Relaxed structures from a DFT study of the Si vacancy at the C core of the Frank partial of vacancy type in SiC (P63mc)

They can include metastable forms and reference structures, such as a clean host or a free molecule. Learned potentials proposed many of the starting structures, and made any amorphous part.

The defect in the dipole's cell (C360Si359, charge +1, net moment 1 μB), relaxed in r2SCAN:
719
Lattice="15.9459 -19.0004 0.0069 16.0182 19.0004 0.1043 0 0 12.3107" pbc="T T T"
Si 19.473 -8.435 0.045
C 14.189 -6.48 0.05
Si 10.647 -5.577 0.027
Si 7.124 5.748 0.047
C 19.479 -6.547 0.067
Si 15.976 -5.926 0.066
Si 21.233 -5.865 0.07
C 16.02 -4.054 0.101
C 21.249 -3.999 0.089
C 10.677 -3.714 0.081
Si 17.786 -3.436 0.104
Si 12.499 -3.295 0.104
C 17.859 -1.562 0.143
Si 21.355 -0.915 0.144
Si 10.787 -0.803 0.136
C 10.815 1.026 0.144
C 14.304 3.42 0.14
C 19.497 3.42 0.145
Si 10.818 3.831 0.108
Si 21.254 3.986 0.14
Si 16.046 4.063 0.137
C 10.706 5.648 0.081
C 21.28 5.847 0.102
C 16.018 5.935 0.11
Si 12.485 6.403 0.095
Si 17.78 6.572 0.107
C 7.132 7.653 0.054
C 12.477 8.27 0.081
C 17.772 8.462 0.086
Si 10.665 8.693 0.07
Si 15.998 9.082 0.084
C 12.564 -1.44 0.187
Si 16.118 -0.931 0.151
C 16.121 0.935 0.183
Si 14.392 1.562 0.189
Si 19.54 1.55 0.212
C 21.275 0.915 0.296
Si 6.304 0.222 1.326
C 25.262 0.458 1.345
C 7.964 -3.362 1.45
C 4.47 -0.377 1.434
Si 0.791 0.321 1.444
C 16.793 -16.756 1.48
C 18.626 -14.205 1.523
C 13.238 -14.038 1.504
Si 15.036 -13.488 1.517
Si 20.412 -13.522 1.543
C 15.045 -11.57 1.544
C 9.734 -11.102 1.522
Si 13.288 -10.822 1.538
C 7.943 -8.396 1.509
Si 11.513 -8.148 1.543
C 6.148 -5.7 1.491
Si 7.953 -5.261 1.479
C 2.615 -2.915 1.463
Si 4.438 -2.339 1.451
Si 24.226 -1.103 1.535
C 30.897 -0.307 1.548
Si 27.189 0.531 1.481
C 6.385 2.253 1.484
Si 2.673 2.874 1.481
C 20.405 -11.594 1.567
Si 18.609 -10.997 1.56
C 18.599 -9.098 1.578
C 13.265 -8.928 1.555
C 23.926 -8.747 1.592
Si 16.829 -8.455 1.575
Si 22.119 -8.306 1.59
C 16.84 -6.565 1.6
C 22.117 -6.439 1.605
C 11.513 -6.265 1.562
Si 18.607 -5.937 1.609
Si 13.329 -5.819 1.586
Si 23.864 -5.71 1.596
C 18.64 -4.063 1.636
C 13.375 -3.961 1.624
C 23.841 -3.89 1.593
Si 15.163 -3.408 1.639
Si 20.391 -3.405 1.636
Si 9.777 -3.045 1.614
Si 25.495 -2.975 1.589
C 29.109 -2.932 1.568
C 27.37 2.519 1.565
Si 29.192 3.026 1.58
Si 8.102 3.232 1.575
Si 23.882 3.797 1.575
C 8.062 5.163 1.567
C 23.937 5.643 1.589
C 13.377 5.85 1.642
C 18.646 5.93 1.65
Si 25.758 6.001 1.603
Si 9.788 6.106 1.621
Si 15.136 6.543 1.644
Si 20.421 6.504 1.639
C 9.802 7.985 1.61
Si 7.986 8.378 1.59
C 15.128 8.427 1.625
C 20.42 8.385 1.622
Si 23.996 8.715 1.612
Si 13.337 8.953 1.62
Si 18.658 9.071 1.623
C 13.321 10.848 1.602
C 18.639 10.967 1.608
Si 11.512 11.305 1.594
Si 22.196 11.395 1.609
Si 16.857 11.63 1.603
C 11.495 13.218 1.585
C 16.834 13.551 1.587
Si 13.216 14.091 1.579
Si 18.629 14.158 1.586
Si 14.971 16.754 1.562
C 15.234 -1.538 1.677
C 20.483 -1.544 1.676
Si 13.496 -0.9 1.693
Si 18.724 -0.936 1.683
C 13.478 0.945 1.694
C 18.693 0.928 1.74
Si 11.721 1.533 1.727
Si 16.958 1.565 1.714
C 11.672 3.347 1.667
C 16.901 3.441 1.679
C 22.097 3.356 1.683
Si 13.424 4.001 1.67
Si 18.649 4.055 1.679
C 9.776 -1.172 1.847
Si 22.17 1.511 1.873
C 8.635 -0.357 2.39
C 7.252 -0.689 2.754
Si 24.483 1.273 2.831
C 14.047 -16.693 3.011
Si 15.879 -16.099 3.023
Si 12.386 -13.298 3.047
Si 8.846 -7.862 3.048
C 8.827 -5.963 3.034
Si 5.288 -4.991 3.024
C 5.302 -3.06 3.001
Si 7.119 -2.626 2.957
C 1.71 -0.331 2.984
C 28.063 -0.27 3.044
Si 3.544 0.296 2.968
C 3.6 2.23 3.013
Si 5.42 2.905 3.03
C 15.92 -14.174 3.052
Si 17.718 -13.557 3.065
C 17.72 -11.639 3.092
C 12.387 -11.384 3.073
Si 15.944 -10.968 3.087
Si 21.272 -10.894 3.111
Si 10.64 -10.572 3.064
C 15.934 -9.072 3.107
C 21.257 -9.004 3.124
C 10.601 -8.68 3.075
Si 14.176 -8.361 3.099
Si 19.475 -8.438 3.122
Si 24.799 -8.038 3.132
C 14.188 -6.478 3.122
C 19.48 -6.549 3.144
C 24.799 -6.168 3.133
Si 15.976 -5.925 3.14
Si 21.234 -5.866 3.147
Si 10.653 -5.576 3.1
Si 26.52 -5.265 3.131
Si 22.988 -3.316 3.131
C 26.492 -3.336 3.126
Si 28.157 -2.332 3.102
C 23.152 -1.42 3.105
Si 29.963 0.356 3.082
C 24.702 3.091 3.093
Si 26.548 3.323 3.113
C 5.398 4.86 3.071
C 26.606 5.245 3.138
Si 7.137 5.719 3.109
Si 23.079 6.325 3.139
C 7.139 7.633 3.117
C 23.079 8.198 3.15
Si 10.664 8.688 3.149
C 10.664 10.567 3.133
C 15.974 10.981 3.145
Si 14.176 11.556 3.138
Si 19.531 11.569 3.146
C 14.145 13.495 3.122
C 19.51 13.483 3.13
Si 15.925 14.185 3.122
C 15.899 16.114 3.106
Si 17.719 16.742 3.103
C 16.018 -4.052 3.17
C 21.25 -4 3.166
C 10.692 -3.699 3.151
Si 17.785 -3.435 3.178
Si 12.534 -3.332 3.174
C 17.854 -1.561 3.212
C 12.655 -1.501 3.243
Si 16.109 -0.932 3.216
Si 21.355 -0.915 3.22
C 16.092 0.935 3.236
Si 14.349 1.556 3.236
C 8.995 2.87 3.169
C 14.291 3.415 3.211
C 19.498 3.42 3.221
Si 10.741 3.77 3.206
Si 21.255 3.987 3.217
Si 16.037 4.059 3.211
C 10.695 5.618 3.17
C 21.281 5.847 3.18
C 16.014 5.931 3.187
Si 12.468 6.388 3.178
Si 17.777 6.57 3.185
C 12.473 8.261 3.16
C 17.771 8.46 3.166
Si 21.323 8.946 3.159
Si 15.996 9.08 3.162
C 21.3 10.834 3.151
Si 10.957 -0.859 3.324
C 11.003 0.926 3.318
Si 19.542 1.55 3.285
C 21.277 0.915 3.372
Si 9.207 1.058 3.486
Si 6.307 0.22 4.377
C 25.261 0.458 4.423
C 7.991 -3.347 4.522
C 2.618 -2.911 4.542
Si 4.441 -2.333 4.53
C 4.482 -0.373 4.476
Si 0.785 0.321 4.526
C 16.791 -16.755 4.558
C 18.627 -14.203 4.6
C 13.238 -14.038 4.582
Si 15.036 -13.488 4.594
Si 20.415 -13.521 4.62
C 15.045 -11.569 4.621
C 20.408 -11.593 4.643
C 9.734 -11.102 4.599
Si 18.611 -10.997 4.636
Si 13.288 -10.821 4.615
C 13.266 -8.927 4.632
C 7.945 -8.394 4.588
Si 11.513 -8.147 4.62
C 11.514 -6.26 4.639
C 6.159 -5.691 4.568
Si 7.967 -5.252 4.563
C 29.108 -2.932 4.647
Si 24.225 -1.103 4.613
C 30.894 -0.307 4.628
Si 27.188 0.531 4.56
C 6.357 2.271 4.563
C 27.37 2.519 4.643
Si 2.672 2.877 4.559
Si 14.969 16.754 4.641
C 18.599 -9.098 4.655
C 23.925 -8.75 4.667
Si 16.829 -8.455 4.651
Si 22.118 -8.307 4.667
C 16.84 -6.565 4.675
C 22.116 -6.439 4.683
Si 18.607 -5.937 4.685
Si 13.334 -5.827 4.667
Si 23.863 -5.71 4.673
C 18.64 -4.063 4.71
C 13.387 -3.975 4.708
C 23.841 -3.89 4.671
Si 15.174 -3.415 4.717
Si 20.391 -3.405 4.711
Si 9.811 -3.019 4.704
Si 25.494 -2.975 4.667
C 20.484 -1.544 4.75
Si 29.192 3.026 4.658
Si 8.041 3.31 4.697
C 11.681 3.33 4.746
Si 23.882 3.797 4.653
Si 13.417 3.999 4.747
C 8.039 5.213 4.673
C 23.937 5.643 4.666
C 13.377 5.848 4.72
C 18.645 5.929 4.727
Si 25.758 6 4.681
Si 9.785 6.108 4.704
Si 15.134 6.541 4.722
Si 20.42 6.503 4.717
C 9.802 7.986 4.689
Si 7.986 8.372 4.664
C 15.127 8.426 4.704
C 20.42 8.385 4.701
Si 23.997 8.717 4.691
Si 13.335 8.949 4.698
Si 18.658 9.071 4.702
C 13.321 10.846 4.679
C 18.639 10.968 4.689
Si 11.512 11.304 4.672
Si 22.2 11.4 4.688
Si 16.857 11.63 4.682
C 11.495 13.217 4.663
C 16.836 13.552 4.666
Si 13.216 14.09 4.658
Si 18.631 14.161 4.665
C 15.26 -1.549 4.756
Si 13.533 -0.911 4.784
Si 18.724 -0.937 4.754
C 13.549 0.932 4.794
C 18.688 0.927 4.806
Si 11.815 1.517 4.841
Si 16.951 1.563 4.776
C 16.898 3.439 4.75
C 22.097 3.356 4.76
Si 18.647 4.054 4.754
C 9.95 -1.18 4.904
Si 22.169 1.511 4.951
C 8.776 -0.106 5.186
C 7.336 -0.581 5.712
Si 24.481 1.273 5.91
Si 7.182 -2.537 6.017
Si 3.564 0.301 6.039
C 14.047 -16.692 6.09
Si 15.879 -16.098 6.102
C 15.92 -14.173 6.129
Si 17.718 -13.556 6.143
Si 12.387 -13.298 6.125
Si 10.64 -10.572 6.141
Si 8.848 -7.857 6.128
C 8.832 -5.956 6.115
Si 5.311 -4.961 6.101
C 5.346 -3.011 6.072
C 1.722 -0.328 6.058
C 28.062 -0.27 6.123
C 3.596 2.233 6.093
Si 5.41 2.907 6.116
C 17.722 -11.638 6.169
C 12.388 -11.383 6.15
Si 15.945 -10.968 6.165
Si 21.267 -10.884 6.19
C 15.936 -9.072 6.185
C 21.252 -8.997 6.201
C 10.601 -8.68 6.152
Si 14.178 -8.364 6.178
Si 19.472 -8.434 6.2
Si 24.798 -8.038 6.209
C 14.192 -6.485 6.202
C 19.477 -6.546 6.222
C 24.798 -6.168 6.21
Si 15.978 -5.928 6.218
Si 21.232 -5.865 6.224
Si 10.659 -5.572 6.184
Si 26.52 -5.264 6.208
C 16.025 -4.057 6.249
C 21.247 -3.999 6.243
C 10.703 -3.701 6.233
Si 22.987 -3.316 6.209
C 26.491 -3.335 6.203
Si 28.157 -2.331 6.18
C 23.15 -1.42 6.183
Si 29.962 0.356 6.162
C 9.003 2.874 6.249
C 24.702 3.091 6.171
Si 26.548 3.323 6.191
C 5.393 4.867 6.152
C 26.606 5.246 6.216
C 10.698 5.616 6.248
Si 7.123 5.751 6.202
Si 23.079 6.325 6.217
C 7.131 7.655 6.201
C 23.079 8.199 6.227
C 12.473 8.261 6.239
C 17.772 8.462 6.244
Si 10.665 8.691 6.227
Si 21.324 8.949 6.236
Si 15.997 9.081 6.24
C 10.664 10.568 6.211
C 21.303 10.84 6.229
C 15.975 10.983 6.223
Si 14.176 11.557 6.215
Si 19.538 11.58 6.223
C 14.146 13.497 6.2
C 19.526 13.501 6.206
Si 15.927 14.187 6.2
C 15.902 16.117 6.184
Si 17.725 16.746 6.182
Si 17.79 -3.437 6.256
Si 12.544 -3.332 6.256
C 17.871 -1.565 6.289
C 12.688 -1.504 6.331
Si 16.134 -0.935 6.295
Si 21.352 -0.915 6.297
C 16.131 0.931 6.316
Si 14.403 1.557 6.318
C 14.303 3.416 6.285
C 19.495 3.419 6.297
Si 10.746 3.763 6.279
Si 21.253 3.986 6.294
Si 16.042 4.06 6.286
C 21.28 5.846 6.258
C 16.018 5.932 6.264
Si 12.468 6.387 6.256
Si 17.778 6.571 6.262
Si 10.982 -0.857 6.406
C 11.053 0.933 6.414
C 21.271 0.914 6.447
Si 19.536 1.548 6.36
Si 9.242 1.048 6.609
C 4.513 -0.357 7.542
Si 6.364 0.255 7.465
C 25.261 0.458 7.501
C 16.791 -16.754 7.637
C 6.165 -5.678 7.645
Si 7.971 -5.228 7.64
C 7.999 -3.314 7.598
C 2.633 -2.902 7.617
Si 4.464 -2.312 7.604
Si 0.795 0.323 7.603
Si 27.188 0.531 7.638
C 6.369 2.291 7.645
Si 2.671 2.877 7.639
C 18.625 -14.203 7.679
C 13.239 -14.038 7.66
Si 15.036 -13.488 7.672
Si 20.41 -13.518 7.699
C 15.046 -11.57 7.699
C 20.405 -11.589 7.722
C 9.734 -11.1 7.677
Si 18.609 -10.995 7.715
Si 13.289 -10.822 7.694
C 18.597 -9.096 7.733
C 13.268 -8.929 7.711
C 23.924 -8.742 7.746
Si 16.828 -8.455 7.731
C 7.945 -8.391 7.664
Si 22.116 -8.303 7.745
Si 11.515 -8.151 7.696
C 11.519 -6.272 7.713
Si 13.336 -5.83 7.745
C 23.84 -3.89 7.748
Si 25.494 -2.975 7.744
C 29.11 -2.931 7.724
Si 24.224 -1.103 7.69
C 30.899 -0.306 7.705
C 27.37 2.519 7.721
Si 29.192 3.026 7.737
Si 23.881 3.797 7.73
C 23.937 5.643 7.744
Si 7.984 8.384 7.743
Si 11.512 11.306 7.749
C 11.495 13.219 7.74
C 16.842 13.557 7.742
Si 13.217 14.092 7.735
Si 18.64 14.171 7.741
Si 14.972 16.755 7.719
C 16.838 -6.564 7.756
C 22.114 -6.436 7.76
Si 18.605 -5.935 7.765
Si 23.863 -5.709 7.75
C 18.639 -4.062 7.792
C 13.396 -3.981 7.785
Si 15.18 -3.417 7.796
Si 20.391 -3.405 7.791
Si 9.817 -2.998 7.785
C 15.29 -1.553 7.833
C 20.484 -1.545 7.831
Si 18.725 -0.939 7.839
Si 8.065 3.324 7.768
C 11.703 3.342 7.821
C 16.902 3.438 7.829
C 22.096 3.355 7.837
Si 13.432 4.006 7.82
Si 18.649 4.054 7.832
C 8.037 5.231 7.752
C 13.386 5.854 7.797
C 18.647 5.929 7.804
Si 25.758 6.001 7.759
Si 9.786 6.114 7.777
Si 15.139 6.545 7.798
Si 20.421 6.504 7.794
C 9.801 7.992 7.766
C 15.129 8.429 7.781
C 20.42 8.386 7.778
Si 23.997 8.719 7.768
Si 13.337 8.952 7.774
Si 18.66 9.075 7.778
C 13.321 10.848 7.756
C 18.643 10.974 7.764
Si 22.204 11.409 7.765
Si 16.86 11.635 7.758
Si 13.572 -0.911 7.854
C 13.607 0.934 7.864
C 18.695 0.925 7.891
Si 11.885 1.531 7.894
Si 16.962 1.561 7.863
C 9.945 -1.151 7.973
Si 22.166 1.51 8.027
C 8.797 -0.03 8.354
C 7.329 -0.533 8.859
Si 24.481 1.273 8.986
Si 7.194 -2.51 9.108
C 1.734 -0.325 9.134
Si 3.586 0.304 9.113
C 14.048 -16.692 9.168
Si 15.88 -16.098 9.18
C 15.92 -14.174 9.208
Si 17.718 -13.557 9.222
Si 12.386 -13.298 9.203
C 17.721 -11.638 9.248
C 12.387 -11.384 9.228
Si 15.944 -10.968 9.243
Si 10.64 -10.57 9.219
C 10.601 -8.678 9.23
Si 8.846 -7.853 9.204
C 8.828 -5.952 9.191
Si 10.66 -5.581 9.249
Si 5.315 -4.952 9.179
C 5.354 -3.003 9.151
C 28.064 -0.269 9.2
Si 29.965 0.356 9.238
C 3.602 2.236 9.171
Si 5.416 2.91 9.188
C 24.701 3.09 9.248
C 5.393 4.873 9.231
Si 21.263 -10.879 9.269
C 15.935 -9.071 9.264
C 21.25 -8.994 9.279
Si 14.176 -8.361 9.259
Si 19.47 -8.432 9.278
Si 24.798 -8.035 9.288
C 14.188 -6.479 9.287
C 19.477 -6.545 9.3
C 24.798 -6.166 9.288
Si 15.976 -5.926 9.3
Si 21.232 -5.864 9.303
Si 26.52 -5.263 9.285
C 16.02 -4.054 9.336
C 21.248 -3.999 9.322
C 10.712 -3.731 9.287
Si 17.787 -3.437 9.339
Si 12.546 -3.329 9.325
Si 22.987 -3.316 9.287
C 26.491 -3.335 9.281
Si 28.158 -2.331 9.257
C 23.151 -1.42 9.262
C 9.04 2.916 9.314
Si 26.547 3.323 9.269
Si 10.765 3.785 9.345
C 26.606 5.245 9.293
C 10.71 5.632 9.323
Si 7.117 5.769 9.271
C 21.281 5.846 9.335
C 16.021 5.934 9.341
Si 23.079 6.325 9.294
Si 12.476 6.396 9.33
Si 17.781 6.572 9.339
C 7.128 7.667 9.279
C 23.079 8.199 9.304
C 12.475 8.268 9.316
C 17.773 8.463 9.319
Si 10.666 8.696 9.302
Si 21.325 8.951 9.312
Si 15.999 9.084 9.316
C 10.664 10.572 9.288
C 21.304 10.842 9.303
C 15.976 10.985 9.299
Si 14.177 11.559 9.292
Si 19.54 11.583 9.3
C 14.148 13.498 9.276
C 19.53 13.505 9.284
Si 15.929 14.189 9.276
C 15.906 16.119 9.26
Si 17.732 16.749 9.257
C 17.865 -1.564 9.378
C 12.72 -1.506 9.379
Si 16.124 -0.937 9.386
Si 21.354 -0.915 9.377
C 11.17 0.937 9.44
C 16.134 0.93 9.409
Si 19.538 1.549 9.443
Si 14.411 1.558 9.402
C 14.312 3.417 9.364
C 19.496 3.419 9.377
Si 21.253 3.986 9.372
Si 16.05 4.062 9.364
Si 11.014 -0.862 9.457
C 21.274 0.914 9.528
Si 9.418 1.131 9.784
C 4.524 -0.361 10.627
Si 6.42 0.247 10.562
C 25.261 0.458 10.578
C 16.794 -16.755 10.715
C 13.238 -14.038 10.737
C 7.944 -8.394 10.74
C 6.16 -5.684 10.723
Si 7.965 -5.226 10.717
C 7.997 -3.316 10.684
C 2.63 -2.904 10.694
Si 4.462 -2.317 10.681
Si 0.799 0.322 10.678
Si 27.189 0.531 10.715
C 6.383 2.302 10.717
Si 2.675 2.875 10.716
C 18.627 -14.204 10.758
Si 15.036 -13.488 10.75
Si 20.412 -13.52 10.778
C 15.045 -11.57 10.777
C 20.407 -11.59 10.802
C 9.734 -11.101 10.754
Si 18.61 -10.996 10.793
Si 13.288 -10.821 10.771
C 18.598 -9.096 10.811
C 13.265 -8.928 10.79
C 23.923 -8.742 10.826
Si 16.828 -8.455 10.809
Si 22.116 -8.303 10.823
Si 11.513 -8.146 10.776
C 16.839 -6.565 10.835
C 22.115 -6.436 10.838
C 11.512 -6.263 10.797
Si 18.606 -5.936 10.843
Si 13.327 -5.818 10.83
Si 23.863 -5.709 10.828
C 23.841 -3.889 10.827
Si 9.84 -3.017 10.819
Si 25.495 -2.975 10.822
C 29.111 -2.931 10.801
Si 24.225 -1.103 10.769
C 30.901 -0.306 10.782
C 27.37 2.519 10.798
Si 29.192 3.026 10.814
Si 8.039 3.374 10.781
Si 23.882 3.797 10.808
C 8.032 5.255 10.821
C 23.937 5.643 10.821
Si 25.758 6.001 10.836
Si 9.786 6.127 10.843
C 9.801 7.999 10.842
Si 7.982 8.383 10.824
Si 23.996 8.717 10.844
Si 13.339 8.955 10.85
C 13.322 10.85 10.833
C 18.642 10.972 10.839
Si 11.513 11.306 10.827
Si 22.202 11.407 10.841
Si 16.86 11.634 10.835
C 11.496 13.219 10.818
C 16.84 13.556 10.819
Si 13.217 14.092 10.812
Si 18.638 14.169 10.818
Si 14.973 16.755 10.794
C 18.64 -4.063 10.871
C 13.375 -3.96 10.88
Si 15.166 -3.413 10.881
Si 20.391 -3.405 10.87
C 15.253 -1.548 10.93
C 20.485 -1.544 10.911
C 10.031 -1.246 10.912
Si 13.517 -0.918 10.948
Si 18.725 -0.938 10.92
Si 11.91 1.538 10.933
C 11.728 3.348 10.899
C 16.901 3.44 10.912
C 22.096 3.356 10.916
Si 13.452 4.015 10.897
Si 18.649 4.055 10.912
C 13.391 5.86 10.873
C 18.647 5.93 10.882
Si 15.144 6.549 10.875
Si 20.421 6.504 10.872
C 15.131 8.431 10.858
C 20.42 8.386 10.854
Si 18.66 9.075 10.855
C 13.604 0.927 10.972
C 18.694 0.927 10.974
Si 16.96 1.564 10.951
Si 22.168 1.511 11.106
C 9.639 1.585 11.854
C 7.026 -0.601 12.11
Si 24.482 1.273 12.064
C 14.048 -16.692 12.244
C 5.327 -3.036 12.231
Si 7.165 -2.531 12.196
C 1.732 -0.329 12.213
Si 3.582 0.296 12.192
C 3.608 2.23 12.25
Si 15.88 -16.099 12.256
C 15.92 -14.174 12.285
Si 17.718 -13.557 12.299
Si 12.386 -13.298 12.28
C 17.72 -11.638 12.325
C 12.387 -11.384 12.306
Si 15.944 -10.968 12.321
Si 21.267 -10.885 12.348
Si 10.639 -10.571 12.296
C 15.934 -9.072 12.341
C 10.6 -8.68 12.308
Si 14.176 -8.361 12.335
Si 8.844 -7.86 12.28
C 8.822 -5.964 12.266
Si 5.301 -4.972 12.255
Si 28.158 -2.331 12.334
C 23.152 -1.42 12.34
C 28.064 -0.27 12.277
Si 29.965 0.356 12.315
C 9.078 2.833 12.284
Si 5.425 2.903 12.264
C 24.702 3.091 12.326
Si 26.548 3.323 12.346
C 5.397 4.864 12.311
C 15.903 16.117 12.337
Si 17.727 16.744 12.333
C 21.253 -8.998 12.357
Si 24.799 -8.036 12.366
C 24.799 -6.167 12.366
Si 26.52 -5.264 12.363
Si 22.988 -3.316 12.365
C 26.492 -3.335 12.358
C 26.606 5.245 12.371
Si 23.079 6.325 12.372
C 23.079 8.198 12.382
Si 21.323 8.947 12.389
C 10.665 10.57 12.367
C 21.301 10.836 12.38
C 15.975 10.983 12.377
Si 14.177 11.558 12.37
Si 19.535 11.575 12.378
C 14.146 13.497 12.354
C 19.518 13.493 12.362
Si 15.927 14.187 12.354
